Relaxed structures from a DFT study of the aqueous half-reaction [Ru(HO2)(H2O)5]³⁺ + e⁻ ⇌ [Ru(HO2)(H2O)5]²⁺; ligand, in any protonation state: peroxide

They can include metastable forms and fragments. Learned potentials proposed many of the starting structures.

A dissolved species (11 H, 7 O and 1 Ru atoms, charge +3, triplet), relaxed in B3LYP-D4 in a continuum of water:
19
pbc="F F F"
Ru -0.122 0.113 -0.062
O 1.182 -1.71 -1.777
O 0.409 -0.607 -1.777
O 1.751 0.021 0.67
O -0.567 -1.697 0.704
O 0.248 1.959 -0.804
O -2.008 0.278 -0.775
O -0.802 0.961 1.717
H 0.898 2.043 -1.527
H 0.402 2.684 -0.168
H -2.285 -0.336 -1.482
H -0.965 1.922 1.694
H 1.869 0.022 1.639
H 1.342 -1.884 -2.732
H 2.378 -0.62 0.284
H -0.255 0.792 2.506
H -0.136 -2.492 0.337
H -0.605 -1.787 1.675
H -2.732 0.339 -0.123

A dissolved species (11 H, 7 O and 1 Ru atoms, charge +3, triplet), relaxed in B3LYP-D4 in a continuum of water:
19
pbc="F F F"
Ru 0.035 -0.177 -0.003
O -1.189 1.021 -2.237
O -0.912 -0.177 -1.69
O -1.2 -1.646 0.627
O 1.096 -0.309 1.787
O 1.268 -1.597 -0.743
O 1.327 1.25 -0.597
O -1.203 1.201 0.796
H -1.678 0.797 -3.061
H -2.097 -1.686 0.245
H -1.273 -1.787 1.59
H 0.966 0.423 2.417
H 0.984 -1.135 2.293
H 2.134 -1.704 -0.305
H 1.411 -1.617 -1.708
H 1.059 1.893 -1.281
H 1.826 1.727 0.094
H -0.893 1.7 1.576
H -1.662 1.823 0.199

A dissolved species (11 H, 7 O and 1 Ru atoms, charge +3, triplet), relaxed in B3LYP-D4 in a continuum of water:
19
pbc="F F F"
Ru -0.065 -0.053 -0.127
O 1.505 0.733 -0.931
O 2.698 0.369 -0.422
O 0.68 0.086 1.741
O -0.879 1.788 0.027
O -1.829 -0.883 0.621
O -0.842 -0.239 -1.985
O 0.676 -1.922 -0.29
H 3.348 0.866 -0.968
H 1.412 0.713 1.897
H 0.047 0.163 2.481
H -1.612 1.893 0.665
H -0.277 2.549 0.125
H -2.65 -0.408 0.399
H -1.855 -1.046 1.582
H -1.814 -0.258 -2.076
H -0.476 0.31 -2.704
H 0.289 -2.614 0.28
H 1.644 -2.047 -0.312

A dissolved species (11 H, 7 O and 1 Ru atoms, charge +3, triplet), relaxed in B3LYP-D4 in a continuum of water:
19
pbc="F F F"
Ru 0.063 -0.033 0.063
O -0.5 1.673 0.775
O -0.302 2.748 -0.011
O -1.742 -0.789 0.563
O -0.625 0.382 -1.788
O 1.884 0.664 -0.451
O 0.692 -1.915 -0.585
O 0.791 -0.487 1.893
H 0.215 -2.682 -0.218
H -0.642 3.498 0.528
H -1.813 -1.753 0.696
H 0.441 -0.012 2.67
H -0.878 -0.372 -2.356
H 2.371 0.193 -1.153
H -1.306 1.075 -1.879
H 2.009 1.624 -0.581
H -2.256 -0.343 1.262
H 0.886 -1.43 2.124
H 0.714 -2.041 -1.551

A dissolved species (11 H, 7 O and 1 Ru atoms, charge +3, singlet), relaxed in B3LYP-D4 in a continuum of water:
19
pbc="F F F"
Ru 0.008 -0.123 0.052
O -1.359 -1.282 -0.127
O -2.643 -0.873 0.028
O -1.132 1.52 0.625
O 1.65 1.087 0.173
O 1.232 -1.727 -0.465
O 0.338 -0.543 1.98
O -0.127 0.489 -1.855
H -3.159 -1.683 -0.183
H -1.624 1.392 1.457
H -1.797 1.785 -0.037
H 1.546 2.054 0.111
H 2.5 0.836 -0.232
H 2.141 -1.479 -0.714
H 0.891 -2.265 -1.203
H 1.167 -1 2.221
H 0.146 0.14 2.652
H 0.605 0.254 -2.458
H -0.382 1.416 -2.026

A dissolved species (11 H, 7 O and 1 Ru atoms, charge +3, singlet), relaxed in B3LYP-D4 in a continuum of water:
19
pbc="F F F"
Ru -0.086 0.137 0.075
O -0.818 1.621 -0.637
O -0.112 2.389 -1.506
O 0.632 1.05 1.702
O 0.558 -1.606 0.928
O -0.645 -1.002 -1.48
O 1.793 0.381 -0.779
O -1.921 -0.1 1.03
H 1.316 -2.09 0.552
H -0.763 3.073 -1.782
H -2.607 -0.513 0.473
H 0.266 0.823 2.579
H 2.16 -0.435 -1.166
H 0.058 -1.356 -2.058
H -0.092 -2.252 1.26
H 1.599 1.167 1.778
H 1.845 1.058 -1.479
H -1.31 -1.702 -1.331
H -1.872 -0.642 1.839

A dissolved species (11 H, 7 O and 1 Ru atoms, charge +3, singlet), relaxed in B3LYP-D4 in a continuum of water:
19
pbc="F F F"
Ru 0.039 -0.127 0.082
O 1.252 -1.125 0.965
O 2.562 -0.775 0.971
O -0.072 -1.319 -1.518
O -1.474 0.954 -0.775
O 1.442 1.066 -0.884
O -1.375 -1.266 1.1
O 0.012 1.254 1.542
H 2.963 -1.425 1.592
H 0.314 -1.003 -2.358
H -0.911 -1.783 -1.708
H -1.343 1.897 -0.985
H -2.393 0.828 -0.475
H 1.072 1.598 -1.613
H 2.198 0.582 -1.265
H -2.196 -0.783 1.308
H -1.651 -2.075 0.631
H -0.81 1.366 2.058
H 0.372 2.138 1.334

A dissolved species (11 H, 7 O and 1 Ru atoms, charge +3, singlet), relaxed in B3LYP-D4 in a continuum of water:
19
pbc="F F F"
Ru -0.075 0.081 0.152
O -0.63 1.742 0.574
O 0.166 2.817 0.349
O -1.968 -0.523 0.775
O -0.682 0.266 -1.751
O 1.85 0.648 -0.39
O 0.357 -1.861 -0.333
O 0.657 -0.344 1.961
H 1.05 -2.062 -0.988
H -0.41 3.577 0.591
H -2.625 -0.561 0.055
H 0.24 -1.049 2.493
H 0.003 0.296 -2.447
H 2.283 0.032 -1.01
H -1.415 -0.301 -2.06
H 1.927 1.533 -0.79
H -1.982 -1.403 1.196
H 1.627 -0.39 2.072
H -0.373 -2.496 -0.45

A dissolved species (11 H, 7 O and 1 Ru atoms, charge +3, triplet), relaxed in B3LYP-D4 in a continuum of water:
19
pbc="F F F"
Ru 0.033 -0.179 -0.006
O -1.194 1.013 -2.241
O -0.914 -0.184 -1.692
O -1.204 -1.647 0.626
O 1.096 -0.302 1.783
O 1.262 -1.603 -0.745
O 1.327 1.244 -0.605
O -1.203 1.2 0.791
H -1.677 0.786 -3.068
H -2.11 -1.667 0.263
H -1.256 -1.808 1.587
H 1.023 0.468 2.376
H 0.934 -1.092 2.332
H 2.116 -1.735 -0.291
H 1.421 -1.614 -1.707
H 1.053 1.898 -1.277
H 1.843 1.708 0.081
H -0.91 1.672 1.594
H -1.64 1.842 0.199

A dissolved species with 12 outer waters (35 H, 19 O and 1 Ru atoms, charge +3, triplet), relaxed in B3LYP-D4 in a continuum of water:
55
pbc="F F F"
Ru -0.558 -0.314 -0.342
O -0.799 0.71 -2.948
O -1.028 -0.403 -2.19
O -2.114 -1.573 0.022
O -0.124 -0.293 1.726
O 0.599 -1.941 -0.567
O 1.021 0.856 -0.726
O -1.764 1.294 -0.045
H -1.162 0.438 -3.865
H -3.032 -1.157 -0.088
H -2.044 -2.036 0.897
H -0.377 0.577 2.142
H -0.612 -1.026 2.193
H 0.905 -2.437 0.265
H 1.363 -1.817 -1.214
H 0.844 1.795 -1.049
H 1.763 0.931 -0.023
H -1.57 1.774 0.813
H -1.867 1.979 -0.769
O -0.847 2.2 2.246
H -0.071 2.791 2.052
H -1.33 2.583 2.993
O -4.332 -0.287 -0.355
H -3.996 0.602 -0.15
H -5.056 -0.438 0.274
O 2.442 -0.906 2.637
H 2.541 -0.81 3.597
H 1.514 -0.649 2.442
O 2.451 -5.645 1.161
H 2.565 -6.172 1.968
H 3.34 -5.596 0.774
O 1.325 3.541 1.404
H 1.115 3.653 0.448
H 1.568 4.42 1.732
O 1.264 -3.234 1.579
H 1.736 -4.096 1.454
H 1.868 -2.633 2.065
O 2.448 -1.327 -2.297
H 3.358 -1.611 -2.118
H 2.439 -0.372 -2.11
O -2.029 3.235 -1.828
H -2.674 3.926 -1.609
H -2.255 2.931 -2.722
O 2.908 1.275 0.96
H 2.89 0.591 1.666
H 2.514 2.089 1.344
O 0.651 3.383 -1.287
H -0.291 3.494 -1.557
H 1.188 3.771 -1.995
O -1.269 -2.588 2.357
H -1.657 -2.951 3.168
H -0.412 -3.054 2.199
O -1.718 -0.035 -5.246
H -1.1 0.136 -5.976
H -2.537 0.423 -5.498
